Relaxed surfaces of GaP (P63mc)

Miller indices refer to the conventional cell with roughly a = 3.9 Å, c = 6.4 Å. A slab's termination, or an adsorbate's site, needn't be the most stable one. Unless it was free, the lattice is the bulk crystal's, which may come from another functional.

A (10-10) slab (10 Ga and 10 P atoms), relaxed in r2SCAN:
20
Lattice="3.8437 0 0 0 6.3336 0 0 0 28.3644" pbc="T T F"
P 1.922 2.437 6.783
Ga 1.922 0.297 7.455
Ga 0 3.057 7.998
P 0 5.476 8.074
P 0 2.348 10.281
Ga 0 6.316 10.333
Ga 1.922 3.12 11.398
P 1.922 5.495 11.417
P 1.922 2.335 13.625
Ga 1.922 6.303 13.636
Ga 0 3.136 14.728
P 0 5.502 14.739
P 0 2.328 16.948
Ga 0 6.287 16.967
Ga 1.922 3.149 18.031
P 1.922 5.515 18.083
P 1.922 2.309 20.29
Ga 1.922 6.223 20.367
Ga 0 3.464 20.91
P 0 5.604 21.581

A (11-20) slab (14 Ga and 14 P atoms), relaxed in r2SCAN:
28
Lattice="6.3336 0 0 0 6.6574 0 0 0 25.471" pbc="T T F"
P 5.539 2.125 6.812
P 2.372 4.533 6.812
Ga 3.367 2.553 7.397
Ga 0.201 4.105 7.397
Ga 6.283 1.138 8.824
Ga 3.116 5.52 8.824
P 2.329 1.095 8.889
P 5.496 5.562 8.889
Ga 3.131 2.218 10.828
P 5.503 2.213 10.801
P 2.336 4.445 10.801
Ga 6.297 4.439 10.828
P 2.328 1.101 12.735
Ga 6.293 1.12 12.735
Ga 3.126 5.537 12.735
P 5.495 5.557 12.735
Ga 3.131 2.218 14.643
Ga 6.297 4.439 14.643
P 5.503 2.213 14.67
P 2.336 4.445 14.67
P 2.329 1.095 16.582
Ga 6.283 1.138 16.646
Ga 3.116 5.52 16.646
P 5.496 5.562 16.582
Ga 3.367 2.553 18.073
Ga 0.201 4.105 18.073
P 5.539 2.125 18.659
P 2.372 4.533 18.659

A (21-30) slab (18 Ga and 18 P atoms), relaxed in r2SCAN:
36
Lattice="6.3336 0 0 0 10.1693 0 0 0 24.4244" pbc="T T F"
P 2.376 8.062 6.807
P 5.529 5.7 7.261
Ga 0.216 7.741 7.467
Ga 3.357 6.23 7.766
P 2.402 1.518 8.019
P 5.461 9.444 8.642
Ga 3.052 9.497 8.57
Ga 0.256 1.297 8.672
Ga 6.283 5.094 9.411
P 2.327 5.053 9.491
Ga 3.102 2.829 9.826
P 5.484 2.914 9.905
P 2.326 8.716 10.717
Ga 6.286 8.705 10.787
P 5.486 6.517 11.147
Ga 3.112 6.535 11.18
P 2.323 2.176 11.979
Ga 6.284 2.19 12.03
P 5.49 0.003 12.446
Ga 3.117 10.158 12.394
Ga 6.279 5.814 13.245
P 2.32 5.831 13.277
Ga 3.119 3.643 13.638
P 5.493 3.633 13.708
P 2.317 9.434 14.519
Ga 6.269 9.519 14.598
P 5.494 7.295 14.934
Ga 3.116 7.255 15.013
Ga 3.423 0.882 15.753
P 2.295 2.905 15.782
Ga 6.219 2.851 15.854
P 5.569 0.661 16.406
Ga 0.19 6.118 16.659
Ga 3.383 4.607 16.958
P 2.363 6.648 17.163
P 5.543 4.287 17.617

A (10-13) slab (28 Ga and 28 P atoms), relaxed in r2SCAN with the first 24 atoms held:
56
Lattice="7.6873 0 0 1.9218 11.8253 0 0 0 25.151" pbc="T T F"
Ga 1.922 6.026 10.536
Ga 5.765 6.026 10.536
P 3.844 10.105 10.752
P 7.687 10.105 10.752
Ga 1.922 11.47 10.833
Ga 5.765 11.47 10.833
P 1.922 3.724 11.05
P 5.765 3.724 11.05
Ga 3.844 3.215 12.319
Ga 7.687 3.215 12.319
P 1.922 7.294 12.535
P 5.765 7.294 12.535
Ga 3.844 8.659 12.616
Ga 7.687 8.659 12.616
P 3.844 0.913 12.832
P 7.687 0.913 12.832
Ga 1.922 0.404 14.101
Ga 5.765 0.404 14.101
P 3.844 4.483 14.318
P 7.687 4.483 14.318
Ga 1.922 5.848 14.399
Ga 5.765 5.848 14.399
P 3.844 9.927 14.615
P 7.687 9.927 14.615
P 1.932 3.805 6.988
P 5.755 3.792 7.008
P 1.947 9.165 7.291
P 5.739 9.165 7.291
Ga 6.457 11.302 7.462
Ga 8.917 11.302 7.464
Ga 3.846 4.905 7.699
Ga 7.684 4.873 7.67
Ga 7.687 8.819 8.619
Ga 3.844 8.94 8.638
P 3.841 1.117 8.977
P 7.69 1.118 8.976
Ga 1.922 2.488 8.954
Ga 5.765 2.494 9.005
P 7.687 6.543 9.3
P 3.844 6.592 9.299
Ga 5.765 9.577 15.931
Ga 1.922 9.457 15.97
P 5.766 1.65 16.063
P 1.921 1.811 16.167
Ga 3.932 3.086 16.249
Ga 7.598 3.087 16.247
P 5.764 7.255 16.338
P 1.921 7.032 16.513
Ga 3.968 6.159 17.274
Ga 7.562 6.159 17.271
Ga 7.692 11.682 17.524
Ga 3.84 11.754 17.517
P 1.94 10.554 18.083
P 5.748 10.572 18.087
P 4.628 4.211 18.281
P 6.903 4.211 18.28
